Relaxed structures: Amm2 BaTiO3(010) on F-43m BP(110)

2 cells of BaTiO3(010) on 3 of BP(110), with [001] along [1-1-2]; the film is strained by −1.3% and −2.4% in the plane and +1.1% along its normal. The learned potential PET-MAD placed the film on the substrate, for up to three pairs of terminations. DFT then relaxed up to 6 Å on each side of the interface, with the rest of the substrate held and the rest of the film rigid, and the same atoms of each slab alone.

The strained slab of Amm2 BaTiO3(010) alone (14 Ba, 42 O and 14 Ti atoms), relaxed in r2SCAN+rVV10:
70
Lattice="3.201 4.527 0 -6.4021 4.527 0 0 0 33.6" pbc="T T F"
O -4.184 5.175 7.048
O 0.672 5.252 7.043
Ba -0.154 0.702 8.105
Ba -3.344 2.956 8.105
O 1.457 2.961 8.258
Ti -0.014 4.277 8.32
O -1.749 5.228 8.257
Ti -3.488 6.154 8.314
O -1.015 2.857 9.553
O -2.471 7.589 9.559
O 0.632 5.188 9.759
O -4.116 5.261 9.763
O -0.13 0.696 11.073
Ti -1.761 1.875 11.08
O -3.328 2.962 11.073
Ba 1.437 2.962 11.1
Ti -5.029 4.043 11.058
Ba -1.757 5.228 11.099
O -0.928 2.977 12.489
O -4.125 5.242 12.548
O 0.675 5.238 12.518
O -2.53 7.495 12.464
Ba -0.172 0.699 13.93
Ba -3.373 2.962 13.93
O 1.498 2.967 13.926
Ti -0.235 4.08 13.933
O -1.704 5.23 13.926
Ti -3.436 6.343 13.933
O -0.909 2.984 15.334
O -4.11 5.248 15.334
O 0.693 5.247 15.383
O -2.508 7.511 15.383
O -0.103 0.703 16.79
Ti -1.835 1.816 16.797
O -3.304 2.967 16.79
Ba 1.428 2.962 16.794
Ti -5.036 4.08 16.797
Ba -1.773 5.226 16.794
O -0.907 2.983 18.247
O -4.108 5.247 18.247
O 0.691 5.248 18.198
O -2.51 7.511 18.198
Ba -0.172 0.699 19.657
Ba -3.373 2.962 19.657
O 1.498 2.967 19.654
Ti -0.235 4.08 19.661
O -1.704 5.23 19.654
Ti -3.436 6.343 19.661
O -0.909 2.984 21.062
O -4.11 5.248 21.062
O 0.693 5.247 21.111
O -2.508 7.511 21.111
O -0.103 0.709 22.518
Ti -1.746 1.919 22.523
O -3.304 2.973 22.518
Ba 1.464 3 22.485
Ti -4.947 4.182 22.523
Ba -1.737 5.263 22.485
O 0.661 5.218 23.887
O -2.54 7.482 23.887
O -0.976 2.889 23.978
O -4.177 5.152 23.978
Ti -0.016 4.288 25.289
Ti -3.217 6.552 25.289
O 1.4 2.86 25.394
O -1.801 5.124 25.394
Ba -0.127 0.726 25.516
Ba -3.328 2.989 25.516
O 0.686 5.254 26.564
O -2.515 7.517 26.564
